Relaxed structures from a DFT study of the Σ7 (0001) twist grain boundary in hcp Zr

They can include metastable forms and reference structures, such as a clean host or a free molecule. Learned potentials proposed many of the starting structures, and made any amorphous part.

One form of the boundary (Zr84), relaxed in r2SCAN:
84
Lattice="7.4354 4.2928 0.0049 -7.4354 4.2928 -0.0024 2.1179 1.2228 31.0304" pbc="T T T"
Zr 0.179 0.916 1.302
Zr 2.306 3.374 1.275
Zr -0.879 3.987 1.296
Zr -4.072 4.597 1.297
Zr 4.421 5.83 1.286
Zr 1.233 6.436 1.278
Zr -1.949 7.061 1.288
Zr 1.964 1.551 3.878
Zr -1.261 2.155 3.88
Zr 4.082 4.006 3.858
Zr 0.899 4.582 3.857
Zr -2.3 5.215 3.884
Zr 2.984 7.055 3.859
Zr -0.175 7.644 3.875
Zr 0.177 0.92 6.322
Zr 2.404 3.351 6.436
Zr -0.828 4.028 6.413
Zr -4.064 4.533 6.414
Zr 4.396 5.929 6.434
Zr 1.168 6.365 6.435
Zr -2.01 7.083 6.413
Zr -2.008 3.347 9.102
Zr 1.17 4.066 9.08
Zr 4.398 4.502 9.079
Zr -4.063 5.898 9.101
Zr -0.827 6.401 9.1
Zr 2.406 7.08 9.08
Zr 0.181 0.923 9.193
Zr -0.169 2.785 11.635
Zr 6.177 3.983 11.637
Zr -5.466 4.589 11.64
Zr -2.3 5.215 11.631
Zr 2.992 3.376 11.657
Zr 0.9 5.851 11.655
Zr 4.085 6.421 11.657
Zr -1.946 3.371 14.218
Zr 1.243 3.995 14.229
Zr 4.427 4.599 14.24
Zr 7.619 5.211 14.213
Zr -4.074 5.834 14.227
Zr -0.879 6.441 14.218
Zr 2.312 7.059 14.237
Zr -0.179 2.758 16.792
Zr 3.012 3.377 16.811
Zr 6.207 3.983 16.802
Zr -5.485 4.606 16.816
Zr -2.294 5.219 16.789
Zr 0.891 5.822 16.8
Zr 4.079 6.447 16.811
Zr -1.951 3.397 19.372
Zr 1.233 3.966 19.374
Zr 4.433 4.602 19.398
Zr 7.599 5.228 19.389
Zr -4.044 5.834 19.393
Zr -0.859 6.441 19.372
Zr 2.302 7.032 19.394
Zr 1.952 8.895 21.836
Zr -0.273 2.738 21.949
Zr 2.96 3.416 21.929
Zr 6.196 3.919 21.928
Zr 0.963 5.752 21.949
Zr 4.141 6.47 21.927
Zr -2.265 5.315 21.95
Zr 4.143 2.734 24.616
Zr 0.965 3.452 24.594
Zr -2.263 3.889 24.595
Zr 6.197 5.284 24.615
Zr 2.961 5.789 24.616
Zr -0.271 6.467 24.593
Zr 1.956 8.897 24.707
Zr 4.433 4.602 27.145
Zr 3.394 7.662 27.149
Zr 2.308 2.173 27.154
Zr -0.851 2.762 27.17
Zr 1.234 5.236 27.172
Zr -1.949 5.812 27.171
Zr 0.169 8.267 27.151
Zr 4.082 2.757 29.741
Zr -2.288 3.987 29.743
Zr 6.205 5.22 29.733
Zr 3.012 5.831 29.733
Zr 1.954 8.901 29.727
Zr 0.9 3.381 29.751
Zr -0.173 6.443 29.754

One form of the boundary (Zr84), relaxed in r2SCAN:
84
Lattice="7.4354 4.2928 0 -7.4354 4.2928 0.0008 -2.8143 -3.7112 31.0125" pbc="T T T"
Zr -0.704 0.624 1.276
Zr 1.409 3.062 1.279
Zr -1.772 3.682 1.276
Zr -4.954 4.29 1.292
Zr 3.541 5.507 1.289
Zr 0.353 6.135 1.323
Zr -2.83 6.747 1.282
Zr -0.375 2.476 3.843
Zr 2.835 1.842 3.871
Zr -3.549 3.035 3.851
Zr -6.719 3.716 3.894
Zr 4.989 4.297 3.852
Zr 1.793 4.882 3.893
Zr -1.452 5.509 3.891
Zr 0.353 6.135 6.328
Zr -0.645 0.676 6.44
Zr -3.876 1.137 6.437
Zr 4.571 2.55 6.414
Zr 1.345 2.991 6.405
Zr -1.854 3.704 6.436
Zr -4.854 4.271 6.406
Zr -1.863 -0.038 9.102
Zr 1.356 0.661 9.069
Zr -3.854 2.539 9.1
Zr -0.632 2.976 9.092
Zr 2.572 3.689 9.066
Zr -2.845 5.42 9.07
Zr 0.364 6.116 9.179
Zr -0.001 -0.596 11.613
Zr -5.267 1.202 11.613
Zr -2.113 1.826 11.635
Zr -1.08 4.866 11.615
Zr 1.09 2.465 11.655
Zr 4.266 3.022 11.663
Zr -4.272 4.287 11.655
Zr -1.769 -0.018 14.227
Zr 1.414 0.606 14.217
Zr -7.072 1.823 14.184
Zr -3.888 2.443 14.214
Zr -0.698 3.053 14.225
Zr 2.498 3.664 14.23
Zr -2.823 5.502 14.231
Zr 0.007 -0.625 16.782
Zr -5.314 1.214 16.783
Zr -2.119 1.824 16.788
Zr 1.072 2.435 16.798
Zr 4.256 3.054 16.829
Zr -4.23 4.272 16.795
Zr -1.047 4.896 16.786
Zr -7.082 1.855 19.349
Zr -1.736 0.011 19.398
Zr 1.455 0.59 19.358
Zr -3.906 2.412 19.358
Zr -0.703 3.051 19.377
Zr 2.451 3.676 19.4
Zr -2.815 5.473 19.4
Zr -3.18 -1.239 21.834
Zr 0.029 -0.543 21.942
Zr -5.388 1.189 21.947
Zr -2.184 1.902 21.921
Zr 1.038 2.339 21.912
Zr -4.172 4.217 21.944
Zr -0.953 4.915 21.911
Zr 2.038 0.607 24.607
Zr -0.962 1.174 24.577
Zr -4.162 1.887 24.608
Zr -7.387 2.328 24.599
Zr 1.06 3.741 24.575
Zr -2.171 4.202 24.572
Zr -3.169 -1.257 24.685
Zr -1.364 -0.632 27.121
Zr -4.609 -0.005 27.119
Zr 3.903 1.162 27.119
Zr -5.651 3.035 27.142
Zr -7.805 0.581 27.161
Zr 0.733 1.842 27.162
Zr -2.441 2.402 27.17
Zr 0.014 -1.87 29.731
Zr -3.169 -1.258 29.69
Zr -6.357 -0.63 29.724
Zr 2.138 0.588 29.721
Zr -1.044 1.196 29.737
Zr -4.225 1.815 29.733
Zr -2.112 4.254 29.736

One form of the boundary (Zr84), relaxed in r2SCAN:
84
Lattice="7.4354 4.2928 0 -7.4354 4.2928 -0.005 1.4074 -2.4377 31.0161" pbc="T T T"
Zr 0.355 1.839 1.292
Zr -2.837 2.457 1.292
Zr 5.66 3.672 1.28
Zr 2.491 4.297 1.276
Zr -0.704 4.897 1.289
Zr -3.897 5.526 1.312
Zr 1.408 7.363 1.277
Zr 2.809 6.153 3.849
Zr -0.365 6.719 3.849
Zr 1.739 0.602 3.897
Zr -1.419 1.226 3.873
Zr 3.902 3.098 3.887
Zr 0.74 3.685 3.852
Zr -2.456 4.269 3.894
Zr -3.896 5.522 6.328
Zr 0.321 1.938 6.408
Zr -2.904 2.379 6.407
Zr 5.764 3.657 6.407
Zr 2.543 4.354 6.438
Zr -0.688 4.821 6.436
Zr 1.33 7.384 6.439
Zr 0.334 0.525 9.068
Zr -4.888 2.374 9.099
Zr -1.684 3.09 9.07
Zr 1.317 3.653 9.1
Zr 4.539 4.351 9.071
Zr -0.677 6.228 9.1
Zr 3.543 1.223 9.179
Zr 3.178 3.096 11.614
Zr -5.336 4.269 11.61
Zr -2.092 4.895 11.62
Zr 1.061 5.516 11.634
Zr -3.165 1.863 11.656
Zr 0.007 2.421 11.658
Zr 6.345 3.682 11.658
Zr 0.354 0.603 14.23
Zr 3.546 1.22 14.195
Zr -4.956 2.453 14.215
Zr -1.76 3.074 14.231
Zr 1.418 3.673 14.215
Zr 4.598 4.3 14.219
Zr -0.716 6.131 14.227
Zr 2.134 -0.001 16.787
Zr -3.18 1.83 16.796
Zr 0 2.457 16.799
Zr 3.178 3.056 16.783
Zr 6.374 3.677 16.799
Zr -2.128 4.91 16.819
Zr 1.064 5.527 16.785
Zr 0.357 0.614 19.38
Zr 3.51 1.235 19.394
Zr -4.928 2.448 19.357
Zr -1.761 3.034 19.401
Zr 1.411 3.709 19.356
Zr 4.583 4.267 19.359
Zr -0.682 6.153 19.399
Zr -2.125 4.907 21.835
Zr 2.095 -0.099 21.914
Zr -3.122 1.779 21.944
Zr 0.101 2.477 21.914
Zr 3.102 3.04 21.945
Zr 6.306 3.756 21.915
Zr 1.084 5.605 21.946
Zr 0.087 -1.254 24.575
Zr 2.106 1.309 24.578
Zr -1.125 1.776 24.577
Zr -4.346 2.473 24.607
Zr 4.322 3.751 24.607
Zr 1.097 4.192 24.606
Zr 5.314 0.608 24.686
Zr 3.874 1.861 27.121
Zr -2.484 3.032 27.127
Zr 2.837 4.904 27.141
Zr -0.321 5.528 27.117
Zr 1.783 -0.589 27.165
Zr -1.391 -0.024 27.165
Zr 0.678 2.445 27.163
Zr 0.01 -1.233 29.737
Zr 5.315 0.604 29.702
Zr 2.122 1.233 29.726
Zr -1.074 1.833 29.738
Zr -4.242 2.458 29.734
Zr 4.255 3.673 29.722
Zr 1.063 4.291 29.722

One form of the boundary (Zr84), relaxed in r2SCAN:
84
Lattice="7.4354 4.2928 -0.003 -7.4354 4.2928 0 -2.8285 -2.4447 31.015" pbc="T T T"
Zr 1.947 1.527 1.288
Zr -1.239 2.146 1.311
Zr -4.428 2.756 1.281
Zr 4.067 3.99 1.288
Zr 0.883 4.603 1.28
Zr -2.296 5.215 1.288
Zr -0.173 7.666 1.28
Zr 0.198 0.894 3.892
Zr -3.042 1.527 3.892
Zr 2.292 3.345 3.851
Zr -0.874 4.017 3.891
Zr -4.044 4.604 3.852
Zr 1.239 6.439 3.867
Zr -1.967 7.074 3.852
Zr -1.24 2.146 6.329
Zr 1.966 1.448 6.436
Zr -4.458 2.858 6.409
Zr 3.987 4.011 6.437
Zr 0.985 4.578 6.407
Zr -2.238 5.272 6.437
Zr -0.246 7.589 6.408
Zr -4.447 1.447 9.07
Zr 1.98 2.857 9.099
Zr 5.205 3.298 9.099
Zr -6.465 4.011 9.067
Zr -3.464 4.576 9.1
Zr -0.242 5.273 9.069
Zr -1.239 2.148 9.18
Zr -2.68 0.896 11.613
Zr 0.562 1.521 11.614
Zr 3.719 2.145 11.633
Zr -1.602 4.017 11.62
Zr -4.771 3.345 11.658
Zr 1.56 4.604 11.656
Zr -0.508 7.072 11.657
Zr -4.431 1.523 14.219
Zr -1.238 2.151 14.195
Zr 1.945 2.757 14.215
Zr 5.137 3.375 14.215
Zr -6.543 3.988 14.229
Zr -3.36 4.59 14.227
Zr -0.191 5.215 14.231
Zr -2.643 0.915 16.783
Zr 0.525 1.539 16.786
Zr 3.708 2.141 16.784
Zr -7.972 2.755 16.799
Zr -4.78 3.373 16.799
Zr -1.596 3.979 16.819
Zr 1.596 4.607 16.795
Zr -2.326 -0.942 19.356
Zr -4.395 1.526 19.358
Zr -1.233 2.112 19.394
Zr 1.936 2.785 19.356
Zr -6.554 3.985 19.38
Zr -3.396 4.609 19.399
Zr -0.155 5.234 19.401
Zr -1.595 3.982 21.834
Zr -2.592 0.857 21.945
Zr 0.629 1.554 21.913
Zr 3.63 2.119 21.947
Zr -8.04 2.832 21.914
Zr -4.814 3.272 21.915
Zr 1.613 4.683 21.944
Zr -2.588 -1.459 24.606
Zr -0.597 0.858 24.576
Zr -3.82 1.552 24.606
Zr -6.822 2.119 24.577
Zr 1.624 3.272 24.605
Zr -4.801 4.682 24.577
Zr -1.595 3.984 24.685
Zr -4.074 -0.309 27.147
Zr -1.96 2.113 27.122
Zr 0.208 4.603 27.122
Zr -3.033 5.235 27.122
Zr -0.867 -0.944 27.162
Zr 1.209 1.525 27.161
Zr -5.126 2.785 27.162
Zr -2.662 -1.536 29.733
Zr -0.539 0.915 29.725
Zr -3.718 1.527 29.733
Zr -6.902 2.14 29.725
Zr 1.594 3.374 29.733
Zr -1.595 3.984 29.702
Zr -4.781 4.603 29.725

One form of the boundary (Zr84), relaxed in r2SCAN:
84
Lattice="7.4354 4.2928 -0.0013 -7.4354 4.2928 -0.0043 0.3534 -3.068 31.0156" pbc="T T T"
Zr -0.704 0.624 1.276
Zr 1.409 3.062 1.279
Zr -1.772 3.682 1.276
Zr -4.954 4.29 1.292
Zr 3.541 5.508 1.289
Zr 0.353 6.135 1.323
Zr -2.83 6.747 1.281
Zr -0.376 2.476 3.844
Zr 2.834 1.842 3.871
Zr -3.549 3.036 3.851
Zr -6.719 3.715 3.893
Zr 4.989 4.297 3.851
Zr 1.793 4.882 3.893
Zr -1.452 5.509 3.891
Zr 0.353 6.134 6.327
Zr -0.645 0.675 6.439
Zr 4.571 2.551 6.413
Zr 1.345 2.99 6.405
Zr -1.855 3.703 6.437
Zr -4.855 4.271 6.406
Zr 3.56 5.43 6.437
Zr 1.353 0.664 9.07
Zr -3.859 2.542 9.1
Zr -0.635 2.983 9.097
Zr 2.567 3.694 9.066
Zr 5.569 4.262 9.102
Zr -2.851 5.425 9.071
Zr 0.357 6.124 9.179
Zr -0.005 -0.591 11.62
Zr -2.119 1.831 11.634
Zr -1.083 4.873 11.613
Zr 2.158 5.498 11.614
Zr 1.087 2.464 11.656
Zr 4.261 3.029 11.659
Zr -4.279 4.288 11.655
Zr -1.763 -0.018 14.227
Zr 1.406 0.606 14.23
Zr 4.602 1.206 14.219
Zr -3.894 2.441 14.215
Zr -0.701 3.059 14.215
Zr 2.489 3.672 14.229
Zr 0.359 6.128 14.195
Zr 0.001 -0.631 16.818
Zr -2.129 1.825 16.784
Zr 1.061 2.438 16.799
Zr 4.253 3.056 16.799
Zr -4.242 4.291 16.795
Zr -1.046 4.891 16.783
Zr 2.123 5.516 16.786
Zr -1.798 0 19.399
Zr 1.442 0.624 19.4
Zr 4.639 1.209 19.358
Zr -3.901 2.468 19.355
Zr -0.728 3.034 19.357
Zr 2.479 3.667 19.38
Zr 0.365 6.089 19.393
Zr 0.003 -0.627 21.834
Zr 3.21 0.073 21.942
Zr -5.209 1.236 21.912
Zr -2.207 1.803 21.948
Zr 0.995 2.514 21.917
Zr 4.219 2.956 21.914
Zr -0.993 4.833 21.944
Zr -3.2 0.067 24.577
Zr 5.215 1.226 24.607
Zr 2.215 1.794 24.576
Zr -0.986 2.507 24.609
Zr -4.211 2.947 24.601
Zr 1.005 4.823 24.574
Zr 0.006 -0.637 24.686
Zr 1.812 -0.011 27.122
Zr -1.433 0.616 27.12
Zr 7.078 1.782 27.12
Zr -2.474 3.655 27.143
Zr -4.629 1.201 27.162
Zr 3.909 2.462 27.162
Zr 0.735 3.022 27.17
Zr 3.19 -1.25 29.732
Zr 0.007 -0.638 29.691
Zr -3.181 -0.01 29.725
Zr 5.314 1.208 29.721
Zr 2.132 1.816 29.738
Zr -1.049 2.435 29.734
Zr 1.064 4.873 29.737

The cleaved cell (Zr6, net moment 1.9 μB), relaxed in r2SCAN:
6
Lattice="3.1866 -0.6133 0 -1.0622 3.0663 0 0 0 28.462" pbc="T T F"
Zr 1.773 0.615 7.863
Zr 0.357 1.842 10.313
Zr 1.773 0.615 12.952
Zr 0.357 1.842 15.51
Zr 1.773 0.615 18.149
Zr 0.357 1.842 20.599
